Relaxed structures from a DFT study of these cases:
- Zn in place of one Ir atom in the top plane of the stepped Ir(211) surface
- Zn in place of one Ir atom 0.7 Å below the stepped Ir(211) surface
- Zn in place of one Ir atom 2.2 Å below the stepped Ir(211) surface
- Zn in place of one Ir atom 4.6 Å below the stepped Ir(211) surface

They can include metastable forms, forms that only their symmetry keeps from distorting, and reference structures, such as a clean host or a free molecule. Many lattices were held, and may come from another functional. Learned potentials proposed many of the starting structures, and made any amorphous part.

A slab (55 Ir and 1 Zn atoms), relaxed in rev-vdW-DF2 with the first 16 atoms held:
56
Lattice="8.6346 0 0 -1.7269 8.4602 0 0 0 23.7" pbc="T T F"
Ir 4.317 1.762 5.5
Ir 6.044 3.878 5.5
Ir -0.864 5.993 5.5
Ir 0.864 8.108 5.5
Ir 6.908 1.41 6.288
Ir 0 3.525 6.288
Ir 1.727 5.64 6.288
Ir 3.454 7.755 6.288
Ir 0.864 1.058 7.076
Ir 2.59 3.173 7.076
Ir 4.317 5.288 7.076
Ir 6.044 7.403 7.076
Ir 3.454 0.705 7.865
Ir 5.181 2.82 7.865
Ir 6.908 4.935 7.865
Ir 0 7.05 7.865
Ir 6.061 0.333 8.622
Ir 7.789 2.45 8.629
Ir 0.884 4.568 8.63
Ir 2.612 6.684 8.622
Ir 1.739 2.105 9.432
Ir 3.467 4.219 9.43
Ir 5.191 6.337 9.435
Ir -1.713 8.449 9.43
Ir 4.327 1.754 10.203
Ir 6.05 3.869 10.2
Ir -0.854 5.988 10.199
Ir 0.873 8.099 10.203
Ir 6.919 1.405 10.97
Ir 0 3.525 10.992
Ir 1.734 5.63 10.97
Ir 3.46 7.75 10.984
Ir 0.868 1.056 11.788
Ir 2.593 3.169 11.788
Ir 4.319 5.286 11.789
Ir 6.046 7.401 11.789
Ir 5.175 2.819 12.539
Ir 6.902 4.939 12.537
Ir 0 7.055 12.54
Ir 3.459 0.7 12.559
Ir 6.068 0.321 13.338
Ir 7.784 2.443 13.316
Ir 0.889 4.575 13.316
Ir 2.626 6.68 13.338
Ir 1.747 2.098 14.21
Ir 3.463 4.226 14.183
Ir 5.204 6.326 14.167
Ir -1.721 8.451 14.182
Ir 4.315 1.779 14.849
Ir 0.847 8.107 14.849
Ir 6.033 3.872 14.857
Ir -0.861 6.005 14.857
Ir 6.892 1.497 15.57
Ir -0.066 3.579 15.565
Ir 1.639 5.637 15.57
Zn 3.407 7.794 15.69

A slab (55 Ir and 1 Zn atoms), relaxed in rev-vdW-DF2 with the first 16 atoms held:
56
Lattice="8.6346 0 0 -1.7269 8.4602 0 0 0 23.7" pbc="T T F"
Ir 4.317 1.762 5.5
Ir 6.044 3.878 5.5
Ir -0.864 5.993 5.5
Ir 0.864 8.108 5.5
Ir 6.908 1.41 6.288
Ir 0 3.525 6.288
Ir 1.727 5.64 6.288
Ir 3.454 7.755 6.288
Ir 0.864 1.058 7.076
Ir 2.59 3.173 7.076
Ir 4.317 5.288 7.076
Ir 6.044 7.403 7.076
Ir 3.454 0.705 7.865
Ir 5.181 2.82 7.865
Ir 6.908 4.935 7.865
Ir 0 7.05 7.865
Ir 6.062 0.338 8.625
Ir 7.793 2.45 8.618
Ir 0.886 4.564 8.627
Ir 2.612 6.68 8.618
Ir 1.741 2.103 9.431
Ir 3.469 4.219 9.431
Ir 5.191 6.338 9.428
Ir -1.718 8.452 9.428
Ir 4.324 1.757 10.212
Ir 6.056 3.877 10.195
Ir -0.865 5.994 10.21
Ir 0.867 8.096 10.195
Ir 6.912 1.405 10.973
Ir 0.005 3.525 10.978
Ir 1.728 5.635 10.978
Ir 3.459 7.751 10.973
Ir 0.868 1.052 11.789
Ir 2.597 3.167 11.797
Ir 4.323 5.284 11.789
Ir 6.049 7.399 11.792
Ir 6.895 4.936 12.536
Ir -0.003 7.062 12.537
Ir 3.467 0.716 12.562
Ir 5.173 2.804 12.562
Ir 6.052 0.346 13.308
Ir 7.79 2.441 13.33
Ir 0.883 4.566 13.33
Ir 2.62 6.684 13.33
Ir 1.719 2.106 14.157
Ir 3.461 4.239 14.157
Ir 5.194 6.327 14.198
Ir -1.707 8.45 14.198
Ir 6.073 3.885 14.856
Ir -0.862 5.991 14.867
Ir 0.862 8.078 14.857
Zn 4.159 1.892 15.205
Ir 6.766 1.437 15.548
Ir 3.399 7.888 15.549
Ir -0.052 3.573 15.58
Ir 1.67 5.681 15.58

A slab (55 Ir and 1 Zn atoms), relaxed in rev-vdW-DF2 with the first 16 atoms held:
56
Lattice="8.6346 0 0 -1.7269 8.4602 0 0 0 23.7" pbc="T T F"
Ir 4.317 1.762 5.5
Ir 6.044 3.878 5.5
Ir -0.864 5.993 5.5
Ir 0.864 8.108 5.5
Ir 6.908 1.41 6.288
Ir 0 3.525 6.288
Ir 1.727 5.64 6.288
Ir 3.454 7.755 6.288
Ir 0.864 1.058 7.076
Ir 2.59 3.173 7.076
Ir 4.317 5.288 7.076
Ir 6.044 7.403 7.076
Ir 3.454 0.705 7.865
Ir 5.181 2.82 7.865
Ir 6.908 4.935 7.865
Ir 0 7.05 7.865
Ir 6.064 0.336 8.628
Ir 7.791 2.449 8.618
Ir 0.88 4.569 8.624
Ir 2.612 6.682 8.618
Ir 1.738 2.104 9.434
Ir 3.467 4.221 9.434
Ir 5.194 6.339 9.435
Ir -1.719 8.448 9.435
Ir 4.334 1.749 10.212
Ir 6.052 3.87 10.202
Ir -0.852 5.983 10.199
Ir 0.872 8.101 10.202
Ir 6.934 1.418 10.975
Ir 0.013 3.522 10.978
Ir 1.732 5.628 10.977
Ir 3.451 7.728 10.975
Ir 0.853 1.049 11.79
Ir 2.6 3.165 11.793
Ir 4.324 5.299 11.79
Ir 6.053 7.395 11.805
Ir 3.448 0.709 12.541
Ir 5.176 2.825 12.542
Ir 6.903 4.94 12.534
Ir -0.006 7.054 12.534
Zn 6.072 0.33 13.266
Ir 7.808 2.465 13.325
Ir 0.892 4.559 13.33
Ir 2.601 6.662 13.325
Ir 1.75 2.097 14.208
Ir 3.476 4.211 14.207
Ir 5.194 6.316 14.221
Ir -1.695 8.454 14.221
Ir 4.341 1.743 14.845
Ir 6.048 3.865 14.851
Ir -0.864 5.993 14.85
Ir 0.876 8.107 14.851
Ir 6.869 1.426 15.516
Ir 3.43 7.79 15.516
Ir -0.055 3.563 15.571
Ir 1.678 5.686 15.571

A slab (55 Ir and 1 Zn atoms), relaxed in rev-vdW-DF2 with the first 16 atoms held:
56
Lattice="8.6346 0 0 -1.7269 8.4602 0 0 0 23.7" pbc="T T F"
Ir 4.317 1.762 5.5
Ir 6.044 3.878 5.5
Ir -0.864 5.993 5.5
Ir 0.864 8.108 5.5
Ir 6.908 1.41 6.288
Ir 0 3.525 6.288
Ir 1.727 5.64 6.288
Ir 3.454 7.755 6.288
Ir 0.864 1.058 7.076
Ir 2.59 3.173 7.076
Ir 4.317 5.288 7.076
Ir 6.044 7.403 7.076
Ir 3.454 0.705 7.865
Ir 5.181 2.82 7.865
Ir 6.908 4.935 7.865
Ir 0 7.05 7.865
Ir 6.061 0.334 8.619
Ir 7.793 2.455 8.619
Ir 0.888 4.564 8.627
Ir 2.613 6.678 8.628
Ir 1.737 2.115 9.434
Ir 3.466 4.22 9.428
Ir 5.183 6.335 9.434
Ir -1.715 8.45 9.434
Ir 4.323 1.756 10.201
Ir 6.051 3.874 10.201
Ir -0.856 5.986 10.203
Ir 0.872 8.102 10.203
Ir 6.915 1.404 10.981
Ir -0.008 3.5 10.978
Zn 1.732 5.636 10.975
Ir 3.477 7.769 10.978
Ir 0.871 1.053 11.794
Ir 2.595 3.168 11.793
Ir 4.323 5.285 11.793
Ir 6.05 7.397 11.794
Ir 3.448 0.697 12.539
Ir 5.176 2.825 12.534
Ir 6.915 4.943 12.539
Ir -0.005 7.055 12.542
Ir 6.073 0.331 13.324
Ir 7.798 2.444 13.324
Ir 0.885 4.573 13.327
Ir 2.605 6.679 13.327
Ir 1.747 2.101 14.198
Ir 3.463 4.223 14.186
Ir 5.2 6.329 14.199
Ir -1.715 8.45 14.2
Ir 4.324 1.764 14.853
Ir 6.045 3.871 14.853
Ir -0.857 5.992 14.871
Ir 0.866 8.102 14.871
Ir 6.857 1.452 15.581
Ir -0.066 3.56 15.563
Ir 1.67 5.688 15.572
Ir 3.407 7.814 15.564
